Relaxed point defects in Sc2GaAlO6 (P31m)

Each is one defect in a periodic cell, named by the atoms that it adds and removes. Nearby atoms may have rearranged, and its site needn't be the most stable one. Unless it was free, the lattice is the bulk crystal's, which may come from another functional.

Cl in place of one O atom (Al9ClGa9O53Sc18, charge +1), loosely relaxed in r2SCAN:
90
Lattice="8.4856 4.8992 0 0 9.7983 0 0 0 11.4262" pbc="T T T"
O 5.644 6.547 0.213
O 8.478 8.163 0.182
O 8.479 11.431 0.18
O 5.644 13.046 0.214
O 2.781 1.619 0.322
O 2.782 8.177 0.32
Ga 1.771 9.797 0.35
O 1.944 3.403 1.932
O 4.567 4.898 1.906
O 1.943 6.395 1.933
O 7.635 6.392 1.919
O 4.784 8.299 1.923
O 7.388 9.798 1.902
O 4.783 11.297 1.924
O 7.636 13.203 1.919
O 1.73 9.798 2.135
Sc 5.668 6.536 2.693
Sc 8.479 8.17 2.729
Sc 8.479 11.426 2.731
Sc 5.667 13.059 2.693
Sc 2.848 1.671 2.791
Sc 2.848 8.127 2.793
Sc 2.812 4.898 3.136
Sc 8.451 4.899 3.235
Sc 5.667 9.798 3.158
O 0.999 1.789 3.92
O 3.867 3.154 3.872
O 0.776 4.898 3.9
O 6.436 4.899 3.885
O 3.868 6.642 3.871
O 0.999 8.008 3.921
O 6.675 8.035 3.889
O 3.649 9.797 3.911
O 6.675 11.561 3.89
O 2.825 4.899 5.431
O 8.475 4.898 5.481
O 5.68 9.798 5.474
Al 0.932 1.652 5.708
Al 3.803 3.301 5.661
Al 0.939 4.898 5.708
Al 6.584 4.899 5.688
Al 3.804 6.496 5.661
Al 0.932 8.144 5.708
Al 6.605 8.163 5.705
Al 3.798 9.798 5.692
Al 6.605 11.432 5.705
O 2.851 1.675 5.873
O 5.672 6.531 5.871
O 2.85 8.123 5.873
O 8.479 8.174 5.916
O 8.479 11.422 5.916
O 5.672 13.065 5.871
O 0.884 1.495 7.526
O 3.736 3.484 7.483
O 1.113 4.898 7.54
O 6.727 4.899 7.517
O 3.736 6.312 7.482
O 0.883 8.299 7.527
O 6.511 8.291 7.541
O 3.913 9.797 7.496
O 6.51 11.304 7.541
Sc 2.895 1.788 8.12
Sc 2.894 8.007 8.121
Sc 5.66 6.536 8.344
Sc 8.483 8.175 8.328
Sc 8.482 11.418 8.328
Sc 5.661 13.059 8.346
Sc 8.362 4.897 8.697
Sc 2.829 4.899 8.821
Sc 5.637 9.797 8.776
O 1.849 3.119 9.476
O 4.874 4.899 9.511
O 7.467 6.643 9.49
O 1.849 6.679 9.476
O 4.601 8.002 9.478
O 7.684 9.797 9.489
O 4.601 11.594 9.478
O 7.466 12.952 9.49
Cl 2.221 9.799 9.598
O 2.815 4.898 11.117
O 8.479 4.897 11.149
O 5.622 9.797 11.087
Ga 1.876 3.257 11.413
Ga 4.713 4.898 11.416
Ga 1.876 6.539 11.414
Ga 7.522 6.543 11.414
Ga 4.669 8.167 11.412
Ga 7.525 9.798 11.405
Ga 4.668 11.427 11.413
Ga 7.521 13.051 11.414

Cl in place of one O atom (Al9ClGa9O53Sc18, charge -1), loosely relaxed in r2SCAN:
90
Lattice="8.4856 4.8992 0 0 9.7983 0 0 0 11.4262" pbc="T T T"
O 0.029 3.26 0.164
O 5.668 6.549 0.228
O 8.386 11.255 0.237
O 5.707 13.066 0.193
O 2.914 1.786 0.381
O 3.059 7.985 0.422
Ga 1.337 9.037 0.383
O 4.58 4.898 1.911
O 7.655 6.411 1.942
O 4.878 11.291 1.946
O 1.918 3.454 1.963
O 1.924 6.376 1.981
O 4.913 8.315 1.988
O 7.386 9.723 1.963
O 1.738 9.805 2.005
O 7.619 13.202 1.968
Sc 2.864 1.658 2.616
Sc 5.701 6.537 2.704
Sc 2.908 8.134 2.722
Sc 8.483 11.412 2.704
Sc 5.683 13.066 2.705
Sc 0.013 3.261 2.774
Sc 2.819 4.904 3.143
Sc 0.01 9.796 3.222
Sc 5.689 9.798 3.187
O 1.05 1.763 3.919
O 3.863 3.139 3.867
O 0.779 4.91 3.936
O 6.459 4.912 3.905
O 3.884 6.661 3.88
O 1.035 8.032 3.921
O 6.706 8.008 3.938
O 3.628 9.808 3.888
O 6.709 11.571 3.911
O 2.847 4.912 5.438
O 0.003 0.012 5.49
O 5.669 9.81 5.462
Al 0.962 1.649 5.712
Al 3.809 3.3 5.655
Al 0.96 4.913 5.72
Al 6.603 4.91 5.699
Al 3.805 6.522 5.671
Al 0.957 8.171 5.712
Al 6.616 8.171 5.711
Al 3.788 9.816 5.678
Al 6.617 11.447 5.701
O 2.862 1.681 5.891
O 0.021 3.268 5.927
O 5.68 3.283 5.874
O 5.672 6.532 5.895
O 0.015 6.553 5.931
O 2.861 8.149 5.881
O 0.905 1.482 7.542
O 3.741 3.487 7.482
O 1.136 4.914 7.527
O 6.75 4.912 7.529
O 3.716 6.36 7.49
O 0.901 8.349 7.541
O 6.504 8.335 7.501
O 3.899 9.817 7.502
O 6.507 11.305 7.51
Sc 2.9 1.791 8.165
Sc 2.885 8.064 8.185
Sc 0.003 3.293 8.312
Sc 0.007 6.537 8.316
Sc 5.665 6.571 8.32
Sc 5.677 13.068 8.347
Sc 2.836 4.927 8.831
Sc 8.36 4.935 8.775
Sc 5.649 9.817 8.767
O 7.427 6.784 9.419
O 7.475 12.884 9.438
O 1.859 3.154 9.462
O 4.883 4.92 9.5
O 1.835 6.686 9.454
O 4.641 8.026 9.453
O 7.682 9.789 9.45
O 4.637 11.608 9.459
Cl 2.242 9.857 9.805
O 8.165 5.013 10.952
O 2.813 4.949 11.121
O 5.639 9.812 11.078
Ga 1.923 3.279 11.417
Ga 4.727 4.904 11.414
Ga 1.798 6.609 11.422
Ga 7.51 6.61 11.414
Ga 4.777 8.171 11.408
Ga 7.5 9.713 11.409
Ga 4.703 11.468 11.417
Ga 7.621 12.995 11.389

Cl in place of one O atom (Al9ClGa9O53Sc18, atomic moments summing to 0.7 μB), loosely relaxed in r2SCAN:
90
Lattice="8.4856 4.8992 0 0 9.7983 0 0 0 11.4262" pbc="T T T"
Cl 8.423 8.287 0.108
O 2.831 8.161 0.233
O 2.919 11.372 0.228
O 5.611 3.354 0.251
O 5.615 6.51 0.254
O 0.158 6.641 0.318
O 1.985 3.381 1.9
O 7.621 6.397 1.904
O 4.793 8.29 1.935
O 1.734 9.803 1.915
O 7.365 9.854 1.932
O 4.805 11.313 1.944
O 7.591 13.22 1.942
O 4.548 4.915 1.955
O 2.025 6.389 1.954
Sc 5.656 3.278 2.737
Sc 5.644 6.537 2.738
Sc 0.02 6.558 2.7
Sc 2.84 8.165 2.727
Sc 2.844 11.419 2.726
Sc 8.482 8.185 2.832
Sc 2.843 4.907 3.176
Sc 0.001 9.794 3.164
Sc 5.659 9.818 3.165
O 1.018 1.772 3.898
O 3.836 3.129 3.901
O 0.792 4.907 3.895
O 6.458 4.922 3.901
O 3.86 6.669 3.909
O 1.02 8.042 3.891
O 6.68 8.038 3.901
O 3.617 9.803 3.897
O 6.688 11.572 3.904
O 0.01 0.007 5.468
O 2.819 4.902 5.465
O 5.656 9.794 5.469
Al 0.942 1.641 5.718
Al 3.768 3.263 5.702
Al 0.939 4.901 5.714
Al 6.6 4.905 5.704
Al 3.772 6.538 5.703
Al 0.949 8.165 5.702
Al 6.602 8.169 5.719
Al 3.765 9.795 5.705
Al 6.601 11.441 5.7
O 5.652 3.277 5.877
O 0.01 6.531 5.893
O 5.66 6.545 5.899
O 2.828 8.166 5.883
O 8.483 8.172 5.867
O 2.821 11.425 5.895
O 0.852 1.531 7.547
O 3.688 3.403 7.515
O 1.077 4.873 7.544
O 6.765 4.893 7.516
O 3.681 6.384 7.509
O 0.871 8.306 7.522
O 3.921 9.788 7.527
O 6.506 11.297 7.508
O 6.55 8.297 7.55
Sc 5.649 6.516 8.301
Sc 2.827 8.149 8.323
Sc 2.839 11.43 8.316
Sc 8.468 11.437 8.31
Sc 5.655 13.062 8.309
Sc 8.478 8.173 8.379
Sc 2.838 4.907 8.756
Sc 0.006 9.775 8.766
Sc 5.627 9.79 8.774
O 1.875 3.122 9.521
O 4.876 4.905 9.478
O 7.438 6.596 9.524
O 1.812 6.657 9.487
O 4.611 7.951 9.466
O 2.045 9.801 9.5
O 7.639 9.902 9.5
O 4.64 11.598 9.477
O 7.455 12.928 9.476
O 5.478 9.698 11.035
O 2.87 4.929 11.093
O 0.013 9.701 11.11
Ga 2.165 3.237 11.415
Ga 4.708 4.92 11.407
Ga 7.433 6.287 11.419
Ga 1.943 6.542 11.409
Ga 4.675 8.106 11.405
Ga 1.905 9.781 11.409
Ga 7.244 10.31 11.411
Ga 4.813 11.44 11.407
Ga 7.491 12.994 11.408

Cl in place of one O atom (Al9ClGa9O53Sc18, charge +1), relaxed in HSE06:
90
Lattice="8.4856 4.8992 0 0 9.7983 0 0 0 11.4262" pbc="T T T"
O 5.647 6.547 0.198
O 8.48 8.162 0.162
O 8.48 11.429 0.16
O 5.647 13.044 0.198
O 2.783 1.615 0.307
O 2.784 8.177 0.306
Ga 1.779 9.795 0.364
O 1.939 3.397 1.934
O 4.572 4.898 1.907
O 1.938 6.4 1.935
O 7.63 6.405 1.925
O 4.781 8.294 1.925
O 7.398 9.798 1.904
O 4.78 11.302 1.925
O 7.631 13.191 1.925
O 1.734 9.797 2.143
Sc 5.667 6.537 2.7
Sc 8.479 8.171 2.743
Sc 8.479 11.425 2.744
Sc 5.666 13.058 2.701
Sc 2.848 1.672 2.796
Sc 2.848 8.126 2.797
Sc 2.81 4.898 3.132
Sc 8.447 4.899 3.231
Sc 5.667 9.798 3.151
O 1 1.784 3.922
O 3.863 3.157 3.87
O 0.78 4.898 3.901
O 6.436 4.899 3.881
O 3.863 6.64 3.869
O 1 8.013 3.922
O 6.673 8.039 3.887
O 3.649 9.797 3.914
O 6.673 11.556 3.887
O 2.825 4.9 5.434
O 8.471 4.9 5.482
O 5.679 9.799 5.475
Al 0.93 1.653 5.708
Al 3.806 3.305 5.661
Al 0.938 4.899 5.709
Al 6.58 4.899 5.684
Al 3.805 6.494 5.66
Al 0.93 8.145 5.709
Al 6.605 8.165 5.704
Al 3.8 9.798 5.694
Al 6.605 11.433 5.704
O 2.852 1.679 5.881
O 5.672 6.534 5.864
O 2.851 8.121 5.881
O 8.479 8.175 5.914
O 8.479 11.423 5.914
O 5.672 13.065 5.864
O 0.886 1.499 7.526
O 3.739 3.48 7.485
O 1.106 4.899 7.542
O 6.718 4.899 7.516
O 3.739 6.317 7.485
O 0.885 8.297 7.527
O 6.513 8.285 7.543
O 3.908 9.798 7.497
O 6.512 11.311 7.543
Sc 2.896 1.788 8.123
Sc 2.894 8.008 8.124
Sc 8.483 8.174 8.334
Sc 8.483 11.42 8.335
Sc 5.658 6.538 8.353
Sc 5.659 13.059 8.354
Sc 8.358 4.897 8.681
Sc 2.827 4.899 8.817
Sc 5.636 9.797 8.77
O 1.851 3.125 9.47
O 4.866 4.9 9.51
O 7.47 6.633 9.485
O 1.852 6.671 9.47
O 4.606 8.01 9.473
O 7.676 9.798 9.483
O 4.606 11.587 9.473
O 7.468 12.962 9.485
Cl 2.213 9.799 9.602
O 2.812 4.896 11.128
O 5.626 9.796 11.097
O 0.001 9.795 11.174
Ga 1.874 3.253 11.411
Ga 4.714 4.897 11.416
Ga 1.875 6.54 11.411
Ga 7.527 6.542 11.415
Ga 4.672 8.168 11.409
Ga 7.53 9.796 11.404
Ga 4.671 11.424 11.409
Ga 7.527 13.05 11.415

Cl in place of one O atom (Al9ClGa9O53Sc18, charge -1), relaxed in HSE06:
90
Lattice="8.4856 4.8992 0 0 9.7983 0 0 0 11.4262" pbc="T T T"
O 0.025 3.253 0.133
O 5.673 6.553 0.21
O 8.378 11.244 0.226
O 5.713 13.065 0.174
O 2.941 1.829 0.383
O 3.062 7.973 0.421
Ga 1.345 9.041 0.389
O 4.589 4.9 1.911
O 1.897 3.455 1.967
O 1.916 6.383 1.983
O 7.649 6.423 1.951
O 4.908 8.307 1.997
O 7.395 9.718 1.975
O 1.747 9.807 1.995
O 4.885 11.294 1.95
O 7.621 13.194 1.972
Sc 2.869 1.669 2.606
Sc 5.701 6.539 2.716
Sc 2.911 8.131 2.727
Sc 8.482 11.411 2.715
Sc 5.688 13.064 2.713
Sc 0.01 3.261 2.797
Sc 2.812 4.904 3.139
Sc 0.012 9.798 3.22
Sc 5.688 9.796 3.186
O 1.052 1.754 3.921
O 3.86 3.145 3.859
O 0.779 4.911 3.944
O 6.465 4.913 3.903
O 3.88 6.655 3.882
O 1.036 8.04 3.923
O 6.702 8.009 3.947
O 3.625 9.81 3.889
O 6.711 11.566 3.915
O 2.846 4.909 5.439
O 0.001 0.013 5.49
O 5.663 9.811 5.465
Al 3.809 3.301 5.65
Al 0.961 1.646 5.714
Al 0.958 4.913 5.724
Al 6.6 4.907 5.699
Al 3.802 6.516 5.672
Al 0.954 8.172 5.715
Al 6.61 8.169 5.714
Al 3.783 9.816 5.679
Al 6.616 11.448 5.703
O 2.862 1.685 5.901
O 0.02 3.266 5.928
O 5.678 3.284 5.862
O 5.668 6.528 5.897
O 0.015 6.555 5.936
O 2.86 8.147 5.892
O 0.909 1.484 7.546
O 3.746 3.482 7.483
O 1.129 4.915 7.529
O 6.743 4.908 7.53
O 3.714 6.364 7.493
O 6.505 8.331 7.5
O 0.905 8.351 7.545
O 3.89 9.818 7.505
O 6.509 11.311 7.51
Sc 2.901 1.793 8.164
Sc 2.883 8.065 8.187
Sc 0.001 3.292 8.315
Sc 0.007 6.539 8.319
Sc 5.664 6.57 8.32
Sc 5.676 13.066 8.351
Sc 2.834 4.926 8.827
Sc 8.356 4.938 8.771
Sc 5.649 9.815 8.758
O 1.836 6.677 9.446
O 7.427 6.769 9.402
O 4.645 8.033 9.442
O 7.671 9.789 9.44
O 7.476 12.895 9.431
O 1.859 3.161 9.451
O 4.877 4.92 9.499
O 4.648 11.597 9.451
Cl 2.254 9.874 9.823
O 8.178 5.015 10.957
O 2.812 4.948 11.123
O 5.639 9.804 11.091
Ga 1.922 3.284 11.412
Ga 4.729 4.902 11.415
Ga 1.793 6.608 11.416
Ga 7.515 6.6 11.413
Ga 4.771 8.166 11.404
Ga 7.498 9.705 11.409
Ga 4.713 11.474 11.413
Ga 7.625 12.993 11.384
